Relaxed surfaces of Bi3ZrRhIr3O14 (R-3m)

Miller indices refer to the conventional cell with roughly a = 7.2 Å, c = 17.7 Å. A slab's termination, or an adsorbate's site, needn't be the most stable one. Unless it was free, the lattice is the bulk crystal's, which may come from another functional.

A (10-11) slab (6 Bi, 6 Ir, 28 O, 2 Rh and 2 Zr atoms), relaxed in PBEsol with the first 19 atoms held:
44
Lattice="7.1788 0 0 -3.5894 6.2709 0 0 0 25.383" pbc="T T F"
O 0 0.422 10.754
O -1.513 2.974 10.894
O 1.513 2.974 10.894
Ir 1.795 1.081 11.385
Ir 5.384 1.081 11.385
Rh 0 4.216 11.385
Bi 3.589 4.216 11.385
O -1.513 5.459 11.875
O 1.513 5.459 11.875
O 3.589 1.74 12.015
O 1.601 1.338 13.372
O 5.577 1.338 13.372
O 0 3.84 13.368
O 3.589 4.027 13.647
Ir 0 2.108 14.319
Zr 3.589 2.108 14.319
Bi -1.795 5.244 14.319
Bi 1.795 5.244 14.319
O 3.589 0.189 14.99
O 3.589 1.774 7.584
O 0 1.848 7.725
O -1.753 5.512 7.656
O 1.753 5.512 7.656
Bi -1.771 3.124 8.394
Bi 1.771 3.124 8.394
Zr 3.589 6.249 8.448
Ir 3.589 0.059 8.501
O 3.589 4.255 9.208
O 2.034 0.858 9.447
O 5.144 0.858 9.447
O 0 4.591 9.427
O 0 0.367 15.209
O -1.62 2.915 15.191
O 1.62 2.915 15.191
O 3.589 2.39 16.552
O -2.014 5.051 16.713
O 2.014 5.051 16.713
Rh 0 0.057 17.143
Ir -1.724 3.085 17.123
Ir 1.724 3.085 17.123
Bi 3.589 0.045 17.344
O 1.472 1.248 17.634
O 5.706 1.248 17.634
O 0 3.746 17.692

A (11-20) slab (9 Bi, 9 Ir, 42 O, 3 Rh and 3 Zr atoms), relaxed in PBEsol:
66
Lattice="7.2255 0 0 0.0932 10.185 0 0 0 26.3313" pbc="T T F"
O 0.274 1.307 7.646
Bi 5.392 2.613 7.787
O 3.447 1.15 7.871
Ir 1.85 2.478 7.999
O 0.468 3.828 8.144
O 3.294 3.739 8.173
O 2.17 9.007 9.435
Bi 0.137 10.119 9.423
O 5.431 1.332 9.517
O 5.499 4.169 9.501
Zr 3.665 0.023 9.628
Ir 0.13 4.979 9.644
Rh 3.61 5.004 9.628
O 1.842 5.817 9.612
O 5.251 8.768 9.574
O 1.82 1.572 9.688
O 3.33 3.781 11.131
O 3.965 6.422 11.057
O 0.323 3.886 11.246
O 6.915 6.287 11.16
Bi 1.914 7.668 11.198
Ir 5.45 7.714 11.34
Bi 5.509 2.508 11.409
Ir 1.814 2.56 11.396
O 3.296 1.185 11.564
O 6.957 8.915 11.645
O 3.947 8.969 11.627
O 0.306 1.268 11.655
O 5.376 0.809 13.166
O 1.782 3.48 13.166
O 5.622 4.01 13.166
Bi 3.586 5.12 13.166
Zr 7.143 5.366 13.166
O 1.703 6.324 13.166
O 5.586 6.837 13.166
O 1.889 9.336 13.166
Rh 7.301 10.15 13.166
Ir 3.662 10.169 13.166
O 0.306 1.268 14.676
O 6.957 8.915 14.686
O 3.947 8.969 14.704
O 3.296 1.185 14.768
Bi 5.509 2.508 14.922
Ir 1.814 2.56 14.936
Ir 5.45 7.714 14.991
O 0.323 3.886 15.085
Bi 1.914 7.668 15.133
O 3.33 3.781 15.2
O 6.915 6.287 15.171
O 3.965 6.422 15.274
O 1.82 1.572 16.644
Zr 3.665 0.023 16.704
Ir 0.13 4.979 16.688
Rh 3.61 5.004 16.703
O 1.842 5.817 16.719
O 5.431 1.332 16.815
O 5.499 4.169 16.83
O 5.251 8.768 16.757
O 2.17 9.007 16.896
Bi 0.137 10.119 16.908
O 3.294 3.739 18.159
O 0.468 3.828 18.187
Ir 1.85 2.478 18.332
O 3.447 1.15 18.46
Bi 5.392 2.613 18.544
O 0.274 1.307 18.685

A (21-31) slab (15 Bi, 15 Ir, 70 O, 5 Rh and 5 Zr atoms), relaxed in PBEsol with the first 42 atoms held:
110
Lattice="7.2255 0 0 -3.473 15.6935 0 0 0 26.4187" pbc="T T F"
O -1.737 10.744 11.175
Ir 1.83 2.068 11.37
Bi 5.442 2.068 11.37
Rh 0.093 9.915 11.37
Ir 3.706 9.915 11.37
O 1.923 9.086 11.565
O 3.293 0.78 11.871
O 0.327 0.915 11.93
O 5.617 6.557 12.159
O 1.712 6.093 12.268
O 0.459 14.181 12.41
Zr 0.047 4.958 12.535
Bi 3.659 4.958 12.535
O 0.42 11.522 12.547
Bi -1.69 12.804 12.535
Ir 1.923 12.804 12.535
O 3.426 14.086 12.523
O 3.386 11.428 12.66
O 5.607 3.822 12.802
O 1.702 3.358 12.911
O -0.234 9 13.139
O 4.025 9.135 13.198
O 5.395 0.829 13.505
Rh 0 0 13.7
Ir 3.613 0 13.7
Ir -1.737 7.847 13.7
Bi 1.876 7.847 13.7
O -1.643 14.865 13.894
O -0.273 6.558 14.201
O 3.986 6.693 14.26
O 2.05 12.335 14.489
O -1.854 11.871 14.598
O 0.366 4.266 14.739
O 0.327 1.607 14.876
Ir 1.83 2.889 14.864
Bi 5.442 2.889 14.864
O 3.333 4.171 14.852
Bi 0.093 10.736 14.864
Zr 3.706 10.736 14.864
O 3.293 1.513 14.989
O 2.041 9.601 15.131
O -1.864 9.137 15.24
O -1.915 10.256 7.483
O 2.011 10.55 7.564
Bi 5.293 1.372 7.81
Bi 0.276 9.204 7.833
O 3.287 2.576 7.928
O 0.459 2.666 7.882
O 3.374 0.008 8.024
O 0.283 0.112 8.024
O 2.11 7.886 8.039
Ir 1.812 1.32 8.057
Zr 3.828 9.062 8.187
O 5.212 7.573 8.256
O 0.438 13.128 8.521
O 3.445 13.05 8.561
O 1.831 4.888 8.888
Bi -1.697 11.899 8.914
Ir 1.952 11.925 9.048
Ir 0.108 4.083 9.107
Rh 3.602 4.1 9.11
O 5.48 3.242 9.176
O 0.423 10.736 9.567
O 3.429 10.676 9.578
O 5.277 0.41 9.762
Zr 0.187 14.684 9.825
O 1.953 0.763 9.882
Bi 1.842 6.961 10.017
Bi 3.743 14.804 9.992
O -0.246 8.336 10.127
O 3.972 5.752 10.232
Ir 5.478 7.033 10.192
O 3.991 8.359 10.184
O -0.294 5.638 10.331
O -1.515 13.768 10.43
O 1.79 13.228 10.575
O 3.33 3.225 10.845
O 0.327 3.345 10.905
O 0.419 14.831 15.456
O 3.438 14.81 15.464
O 1.851 6.634 15.846
Ir 0.069 5.776 16.025
Rh 3.659 5.756 16.058
Ir 1.925 13.678 16.053
Bi -1.613 13.768 16.107
O 5.506 4.925 16.297
O 3.405 12.383 16.492
O 0.417 12.52 16.558
O 1.873 2.322 16.718
O 5.406 2.195 16.999
O 3.91 9.882 16.981
Ir -1.733 8.59 17.081
O -0.169 9.827 17.094
Zr 3.663 0.878 17.204
O -0.27 7.341 17.161
O 4.017 7.354 17.166
Bi 0.002 0.791 17.281
Bi 1.906 8.462 17.444
O 1.744 15.161 17.504
O -1.422 15.402 17.539
O 3.321 4.736 17.73
O 0.434 4.827 17.725
Ir 1.877 3.563 18.145
Ir 3.745 11.444 18.143
Rh 0.107 11.449 18.193
O 1.942 10.704 18.345
O -1.726 12.137 18.3
Bi 5.618 3.867 18.364
O 3.357 2.227 18.653
O 0.28 2.538 18.776

A (20-25) slab (15 Bi, 15 Ir, 70 O, 5 Rh and 5 Zr atoms), relaxed in PBEsol with the first 48 atoms held:
110
Lattice="7.1788 0 0 -3.5894 15.7317 0 0 0 28.5623" pbc="T T F"
O 3.589 11.298 11.706
O 1.601 3.653 11.958
O 5.577 3.653 11.958
O 0 13.751 12.178
O 3.589 14.028 12.367
O 2.076 6.206 12.545
O 5.103 6.206 12.545
Bi 0 7.542 12.537
Rh 3.589 7.542 12.537
O 2.076 8.878 12.528
O 5.103 8.878 12.528
Bi -1.795 15.408 12.537
Bi 1.795 15.408 12.537
O 3.589 1.056 12.706
O 0 1.333 12.895
O -1.601 11.431 13.115
O 1.601 11.431 13.115
O 3.589 3.786 13.367
Ir 1.795 4.633 13.706
Ir 5.384 4.633 13.706
Ir 0 12.499 13.706
Zr 3.589 12.499 13.706
O 0 5.48 14.045
O -1.601 13.566 14.297
O 1.601 13.566 14.297
O 3.589 7.932 14.517
O 0 8.21 14.706
O 1.513 0.388 14.884
O 5.666 0.388 14.884
Rh 0 1.724 14.876
Bi 3.589 1.724 14.876
O 1.513 3.059 14.867
O 5.666 3.059 14.867
Bi -1.795 9.589 14.876
Bi 1.795 9.589 14.876
O 3.589 10.969 15.045
O 0 11.246 15.234
O 1.988 5.613 15.454
O 5.191 5.613 15.454
O 3.589 13.699 15.706
Zr 0 6.68 16.045
Ir 3.589 6.68 16.045
Ir -1.795 14.546 16.045
Ir 1.795 14.546 16.045
O 0 15.393 16.384
O 1.988 7.747 16.636
O 5.191 7.747 16.636
O 0 2.114 16.856
O 3.589 9.503 7.603
O 0 9.681 7.695
Bi -1.748 11.205 7.979
Bi 1.748 11.205 7.979
O 3.589 12.519 8.117
O 0 12.701 8.296
O 1.868 7.275 8.622
O 5.311 7.275 8.622
Zr 0 8.326 9.088
Ir 3.589 8.342 9.063
O -2.031 9.493 9.637
O 2.031 9.493 9.637
O 0 3.853 9.9
O 3.589 3.983 9.904
Bi 3.589 13.388 10.084
Bi 1.818 5.403 10.176
Bi 5.36 5.403 10.176
O -1.523 11.932 10.167
O 1.523 11.932 10.167
Rh 0 13.293 10.219
O -1.511 14.528 10.261
O 1.511 14.528 10.261
O 0 6.73 10.522
O 3.589 7.143 10.603
O 1.686 1.535 10.913
O 5.493 1.535 10.913
O 0 9.584 11.041
Zr 3.589 2.56 11.311
Ir 0 2.59 11.375
Ir -1.812 10.431 11.381
Ir 1.812 10.431 11.381
O 3.589 2.306 17.125
O -1.572 10.372 17.131
O 1.572 10.372 17.131
Rh 0 11.703 17.082
O -1.485 12.968 17.138
O 1.485 12.968 17.138
Bi 1.784 3.805 17.216
Bi 5.395 3.805 17.216
Bi 3.589 11.779 17.295
O 0 5.307 17.65
O 3.589 5.48 17.666
O -1.928 15.65 17.669
O 1.928 15.65 17.669
O 0 7.928 18.022
Zr 3.589 0.739 18.336
Ir -1.846 8.764 18.28
Ir 1.846 8.764 18.28
Ir 0 0.737 18.44
O 3.589 9.596 18.537
O 2.077 7.377 19.533
O 5.101 7.377 19.533
O 1.507 1.207 19.567
O 5.672 1.207 19.567
Bi 0 6.105 19.719
Rh 3.589 6.117 19.696
O 3.589 2.359 19.833
Ir 1.805 3.1 19.906
Ir 5.374 3.1 19.906
O 0 3.675 20.042
O 2.163 4.946 20.264
O 5.016 4.946 20.264
